Relaxed structures from a DFT study of an O vacancy near the interface of amorphous HfO2 on amorphous In2O3

They can include metastable forms and reference structures, such as a clean host or a free molecule. Learned potentials proposed many of the starting structures, and made any amorphous part.

A reaction's end (HHf40In52O157, charge +1), relaxed in HSE06:
250
Lattice="11 0 0 0 11 0 0 0 26.2338" pbc="T T T"
O 10.889 9.43 0.041
Hf 5.479 5.594 0.298
Hf 7.935 7.899 0.282
O 9.665 7.038 0.364
H 5.53 9.646 0.443
O 0.965 0.825 0.521
O 10.866 4.473 0.453
O 3.726 6.43 0.52
In 9.726 0.123 0.617
O 7.641 0.615 0.617
In 1.668 5.599 0.726
O 2.602 3.637 0.966
O 2.69 9.843 1.083
In 0.648 2.777 1.296
In 5.624 0.308 1.376
O 6.446 7.211 1.549
O 3.734 1.329 1.594
In 3.651 8.162 1.564
O 8.673 9.265 1.704
O 9.774 1.86 1.893
In 7.898 2.942 2.04
In 10.798 8.39 1.977
O 5.516 4.673 2.071
O 1.67 7.401 2.134
In 2.07 0.234 2.484
O 6.106 2.015 2.526
In 4.197 3.11 2.673
O 8.236 4.854 2.843
O 1.026 4.952 2.878
O 0.224 10.195 3.11
O 1.258 2.019 3.221
In 7.437 9.289 3.333
O 5.609 10.27 3.304
In 6.492 5.995 3.394
O 4.212 7.543 3.473
In 10.095 5.339 3.56
O 10.154 7.436 3.754
In 10.186 1.484 3.932
In 2.304 6.471 3.919
O 8.176 2.18 4.11
O 3.457 4.515 4.16
O 7.252 7.61 4.402
O 2.666 10.623 4.506
In 6.33 1.04 4.553
O 4.38 2.062 4.623
In 1.533 3.637 4.608
O 10.411 3.482 4.673
In 4.218 9.119 4.899
O 7.939 10.568 4.882
In 0.798 9.666 5.095
O 6.401 5.066 5.37
O 2.224 8.106 5.353
In 8.274 3.641 5.617
O 1.305 5.589 5.622
In 8.988 7.537 5.609
O 10.665 0.523 5.681
O 9.244 5.51 5.659
In 4.776 3.784 5.801
In 3.205 0.934 6.132
O 5.07 10.749 6.182
O 6.662 2.443 6.252
O 1.789 2.55 6.36
O 10.339 8.936 6.452
O 4.638 7.98 6.658
In 8.967 10.569 6.663
In 10.774 4.991 7.032
In 2.64 6.778 7.05
In 6.032 6.384 7.141
O 7.612 7.873 7.145
O 4.194 5.267 7.22
O 4.183 2.407 7.447
O 9.644 3.161 7.414
In 0.333 1.602 7.524
O 1.874 10.932 7.597
In 5.972 1.408 7.884
In 5.707 9.383 7.914
O 7.385 10.793 8.053
O 1.584 5.049 8.162
O 10.088 6.471 8.325
O 10.113 0.13 8.382
In 2.971 3.645 8.579
O 7.289 5.159 8.591
O 1.667 7.726 8.588
In 0.373 9.315 8.603
O 4.692 10.998 9.007
In 8.278 7.199 9.066
O 5.978 7.684 9.099
O 1.513 2.186 9.352
In 8.71 3.508 9.355
In 2.661 0.375 9.606
O 6.614 2.392 9.609
In 0.695 6.079 9.73
O 9.569 8.888 9.688
O 10.465 4.359 9.977
In 8.615 10.816 10
O 4.068 4.233 10.177
In 6.056 4.496 10.174
O 1.383 9.994 10.437
O 9.32 1.815 10.623
O 6.68 10.019 10.791
In 5.594 0.819 10.876
In 0.367 2.905 11.1
O 7.946 7.313 11.163
In 5.697 8.01 11.161
O 3.622 1.15 11.331
O 7.839 4.259 11.309
O 3.592 7.443 11.26
O 0.473 7.176 11.449
O 1.676 4.761 11.536
O 5.753 5.911 11.717
In 9.702 8.28 11.808
In 2.014 8.608 11.855
In 3.672 5.43 11.96
O 9.043 10.286 12.066
In 8.29 2.586 12.437
O 6.763 1.169 12.496
O 0.983 1.611 12.729
In 7.685 5.882 12.719
O 10.248 3.689 12.871
In 3.07 2.217 13.047
In 0.239 5.518 12.953
O 4.441 3.711 13.114
O 5.836 8.7 13.173
In 7.215 10.254 13.238
In 10.512 0.008 13.315
O 0.21 9.066 13.292
O 9.516 6.795 13.386
O 3.115 9.091 13.546
O 9.294 1.571 14.012
O 7.203 3.452 14.172
O 1.603 3.952 14.239
O 3.99 6.096 14.159
O 3.666 1.009 14.612
Hf 0.139 2.667 14.603
O 6.751 5.992 14.56
O 0.795 6.45 14.738
Hf 4.521 8.105 14.707
O 8.743 9.281 14.685
Hf 5.418 4.317 14.796
In 2.259 10.43 14.841
O 0.529 0.556 15.123
Hf 10.454 8.036 15.118
O 6.916 0.351 15.155
Hf 2.446 5.512 15.519
Hf 7.958 2.205 15.619
O 9.695 3.633 15.66
O 1.205 8.84 15.735
O 6.176 8.398 15.825
O 3.614 3.869 15.933
O 3.877 9.757 16.078
Hf 4.948 0.618 16.2
O 5.921 2.599 16.27
O 9.246 6.528 16.272
O 3.345 7.2 16.321
Hf 7.166 6.827 16.428
Hf 8.099 10.067 16.485
O 9.16 0.822 16.594
O 0.911 2.45 16.607
O 5.73 5.35 16.689
O 10.051 9.352 16.91
Hf 9.409 4.739 17.293
Hf 0.112 0.764 17.392
O 1.767 5.062 17.376
Hf 2.279 8.522 17.394
O 8.053 3.237 17.475
O 6.268 10.695 17.477
O 3.681 1.164 17.632
Hf 2.595 3.125 17.639
O 7.83 8.359 17.764
O 1.541 10.413 17.882
Hf 6.257 3.988 17.996
O 0.675 7.485 18.16
O 7.656 5.615 18.255
O 4.422 3.435 18.562
O 10.628 4.44 18.792
Hf 9.916 8.598 18.814
O 8.496 10.351 18.834
O 1.52 1.666 18.95
O 10.11 1.515 19.053
Hf 6.587 9.646 19.121
O 3.189 9.029 19.218
Hf 2.942 0.14 19.366
Hf 1.235 5.809 19.367
O 5.849 7.818 19.427
O 2.15 3.878 19.637
O 3.164 6.268 19.597
O 9.06 7.177 19.935
O 4.995 10.716 19.901
Hf 0.257 2.906 20.121
O 6.154 4.45 20.097
Hf 7.153 6.379 20.242
O 10.514 9.848 20.27
Hf 8.98 0.538 20.44
Hf 4.118 3.638 20.525
Hf 4.034 7.659 20.549
O 7.245 1.754 20.613
O 0.535 7.38 20.682
O 3.677 1.672 20.805
O 7.206 10.182 21.08
O 0.305 4.878 21.192
O 1.946 10.703 21.214
O 8.445 5.108 21.312
O 9.618 2.424 21.354
Hf 5.673 0.744 21.518
O 5.493 6.655 21.578
Hf 7.471 3.455 21.845
Hf 9.932 6.491 21.845
Hf 0.872 9.046 21.758
O 1.115 2.432 21.981
O 3.247 4.701 21.971
O 5.411 2.809 22.144
O 7.817 7.575 22.053
O 2.816 8.024 22.118
O 9.338 0.058 22.394
O 10.046 8.469 22.674
O 4.267 10.875 22.698
Hf 2.498 1.056 22.768
Hf 8.068 9.507 22.929
Hf 1.365 4.41 23
O 6.48 4.754 23.195
O 0.686 6.419 23.226
Hf 10.25 1.726 23.28
Hf 6.527 6.769 23.431
O 6.777 0.282 23.49
O 8.259 2.749 23.533
Hf 4.463 4.377 23.625
O 0.844 0.515 23.789
O 3.027 2.804 23.785
O 6.193 8.805 23.8
O 9.276 6.181 23.923
O 1.166 8.948 23.886
O 10.836 3.566 24.021
O 4.641 6.404 24.137
Hf 2.657 7.261 24.098
O 2.562 5.185 24.443
Hf 4.973 10.329 24.473
Hf 10.539 7.756 24.695
O 3.134 0.47 24.823
O 8.616 8.849 24.845
O 9.376 1.032 25.001
O 3.513 8.937 24.986
Hf 7.435 1.669 25.098
In 9.379 4.56 25.237
O 7.004 6.41 25.437
O 5.45 1.11 25.54
O 4.975 3.899 25.541
Hf 1.713 10.195 25.487
O 1.277 7.197 25.661
In 3.554 2.279 25.859
O 7.885 3.425 26.176

A reaction's end (HHf40In52O157, charge +1), relaxed in HSE06:
250
Lattice="11 0 0 0 11 0 0 0 26.2338" pbc="T T T"
Hf 5.428 5.487 0.318
O 9.601 6.984 0.281
Hf 7.963 7.961 0.269
O 0.849 0.889 0.423
O 7.591 0.458 0.526
O 10.871 4.488 0.451
In 9.684 0.145 0.588
O 3.758 6.421 0.59
In 1.691 5.607 0.729
O 2.617 3.614 0.957
O 2.29 9.823 1.078
In 0.627 2.791 1.295
In 3.707 8.395 1.274
In 5.556 0.034 1.392
O 3.702 1.264 1.603
O 6.448 7.205 1.72
O 8.708 9.207 1.754
O 9.732 1.836 1.906
In 7.865 2.909 2.031
In 10.888 8.451 1.995
O 5.639 4.595 2.101
O 1.689 7.392 2.075
H 5.723 7.61 2.252
In 2.055 0.247 2.521
O 6.119 1.861 2.461
In 4.258 3.028 2.668
O 8.37 4.836 2.745
O 1.087 4.935 2.863
O 1.236 2.028 3.207
O 0.204 10.239 3.171
O 4.272 7.666 3.274
In 7.569 9.298 3.443
In 6.701 5.821 3.496
O 5.718 10.242 3.523
In 10.182 5.348 3.576
In 2.44 6.495 3.812
O 10.198 7.452 3.761
In 10.177 1.467 3.952
O 8.171 2.244 4.11
O 3.534 4.513 4.125
O 7.328 7.555 4.415
O 2.707 10.647 4.523
In 6.387 1.047 4.572
O 4.436 2.065 4.634
In 1.594 3.645 4.587
O 10.463 3.472 4.706
In 4.293 9.13 4.832
O 8.099 10.636 4.901
In 0.858 9.676 5.123
O 2.304 8.104 5.279
O 6.476 5.012 5.431
O 9.28 5.497 5.635
O 1.363 5.61 5.568
In 9.072 7.526 5.649
O 10.719 0.548 5.716
In 8.345 3.602 5.697
In 4.804 3.779 5.817
In 3.252 0.935 6.16
O 6.721 2.412 6.288
O 5.113 10.793 6.271
O 1.847 2.569 6.356
O 10.412 8.943 6.485
O 4.691 7.995 6.604
In 9.031 10.572 6.72
In 10.84 4.986 6.984
In 2.672 6.788 6.99
O 7.663 7.875 7.148
O 4.23 5.29 7.199
In 6.062 6.407 7.157
O 9.692 3.173 7.442
In 0.383 1.614 7.526
O 4.224 2.427 7.465
O 1.915 10.942 7.616
In 5.996 1.39 7.905
In 5.704 9.399 7.915
O 1.614 5.051 8.14
O 7.427 10.779 8.096
O 10.116 6.46 8.278
O 10.164 0.148 8.42
O 1.704 7.725 8.547
In 2.996 3.653 8.582
O 7.319 5.168 8.602
In 0.42 9.325 8.614
O 4.708 0.004 9.054
In 8.319 7.199 9.063
O 5.986 7.699 9.083
O 1.533 2.203 9.357
In 8.74 3.534 9.373
In 2.68 0.393 9.635
O 6.629 2.397 9.627
In 0.719 6.093 9.697
O 9.601 8.888 9.681
O 10.482 4.394 10.014
In 8.634 10.824 10.009
O 4.086 4.261 10.17
In 6.075 4.497 10.178
O 1.411 9.993 10.444
O 9.338 1.834 10.631
O 6.682 10.023 10.839
In 5.596 0.839 10.902
In 0.378 2.908 11.106
O 7.961 7.32 11.15
In 5.703 8.021 11.152
O 7.852 4.273 11.321
O 3.602 7.449 11.254
O 3.623 1.187 11.355
O 0.488 7.174 11.429
O 1.7 4.752 11.547
O 5.766 5.924 11.711
In 9.718 8.283 11.799
In 2.025 8.605 11.862
In 3.687 5.439 11.96
O 9.056 10.288 12.057
In 8.3 2.598 12.443
O 6.78 1.179 12.508
O 0.969 1.603 12.732
In 7.685 5.901 12.72
O 10.253 3.695 12.882
In 0.244 5.52 12.93
In 3.047 2.253 13.074
O 4.457 3.717 13.112
O 5.838 8.684 13.18
In 7.214 10.248 13.219
In 10.509 0.004 13.321
O 0.214 9.061 13.287
O 9.522 6.8 13.377
O 3.118 9.09 13.552
O 9.291 1.569 14.016
O 7.204 3.452 14.18
O 1.622 3.921 14.232
O 3.985 6.099 14.159
O 3.65 1.009 14.611
Hf 0.13 2.664 14.604
O 6.747 5.991 14.562
O 0.787 6.429 14.73
Hf 4.521 8.105 14.709
O 8.741 9.281 14.67
Hf 5.42 4.313 14.796
In 2.251 10.425 14.843
O 6.903 0.343 15.15
O 0.521 0.55 15.131
Hf 10.443 8.025 15.109
Hf 2.443 5.508 15.515
Hf 7.945 2.194 15.618
O 9.683 3.626 15.663
O 1.193 8.828 15.73
O 6.176 8.4 15.83
O 3.606 3.864 15.933
O 3.866 9.752 16.081
Hf 4.932 0.62 16.195
O 5.907 2.594 16.267
O 9.229 6.522 16.269
O 3.337 7.194 16.325
Hf 7.152 6.818 16.434
Hf 8.078 10.055 16.474
O 9.145 0.807 16.59
O 0.892 2.45 16.607
O 5.715 5.344 16.69
O 10.028 9.331 16.9
Hf 9.387 4.732 17.29
Hf 0.096 0.759 17.386
O 1.757 5.063 17.373
Hf 2.261 8.511 17.393
O 8.034 3.228 17.475
O 6.249 10.691 17.467
O 3.656 1.161 17.623
Hf 2.577 3.121 17.631
O 7.809 8.348 17.77
O 1.523 10.404 17.872
Hf 6.239 3.983 17.998
O 0.654 7.478 18.162
O 7.637 5.608 18.259
O 4.401 3.427 18.558
O 10.608 4.441 18.786
Hf 9.882 8.588 18.804
O 8.465 10.345 18.82
O 1.492 1.658 18.943
O 10.083 1.511 19.041
Hf 6.554 9.638 19.107
O 3.158 9.013 19.226
Hf 2.913 0.133 19.356
Hf 1.212 5.805 19.367
O 5.813 7.811 19.43
O 2.12 3.87 19.628
O 3.147 6.245 19.618
O 9.029 7.173 19.941
O 4.962 10.718 19.881
Hf 0.225 2.903 20.109
O 6.114 4.459 20.095
Hf 7.114 6.379 20.251
O 10.479 9.842 20.256
Hf 8.939 0.541 20.419
Hf 4.079 3.646 20.516
O 7.199 1.754 20.594
Hf 4.009 7.647 20.563
O 0.51 7.372 20.687
O 3.639 1.673 20.797
O 7.164 10.175 21.059
O 0.273 4.876 21.185
O 1.905 10.701 21.198
O 9.572 2.431 21.332
O 8.403 5.103 21.312
Hf 5.63 0.748 21.498
O 5.468 6.65 21.601
Hf 0.826 9.049 21.744
Hf 7.425 3.451 21.841
Hf 9.886 6.482 21.837
O 1.072 2.443 21.972
O 3.2 4.694 21.97
O 5.366 2.819 22.132
O 7.768 7.573 22.05
O 2.784 8.017 22.128
O 9.287 0.053 22.367
Hf 2.447 1.06 22.747
O 10.001 8.464 22.664
O 4.212 10.859 22.663
Hf 8.014 9.506 22.899
Hf 1.314 4.402 23.002
O 6.451 4.745 23.23
O 0.6 6.395 23.24
Hf 10.177 1.736 23.262
O 6.713 0.267 23.453
O 8.184 2.7 23.505
Hf 6.52 6.751 23.471
Hf 4.416 4.374 23.614
O 0.775 0.516 23.744
O 2.985 2.794 23.788
O 6.143 8.795 23.797
O 9.156 6.175 23.91
O 1.132 8.94 23.868
O 10.765 3.574 24.009
O 4.609 6.391 24.134
Hf 2.629 7.264 24.098
O 2.525 5.188 24.434
Hf 4.911 10.324 24.425
Hf 10.505 7.728 24.675
O 3.069 0.439 24.783
O 8.558 8.832 24.823
O 9.317 1.018 24.962
Hf 7.367 1.631 25.094
O 3.481 8.909 25.064
In 9.355 4.583 25.275
O 5.392 1.047 25.525
O 4.941 3.851 25.53
Hf 1.569 10.253 25.451
O 6.896 6.472 25.558
O 1.243 7.179 25.64
In 3.522 2.219 25.865
O 7.855 3.39 26.164
O 10.771 9.406 26.229
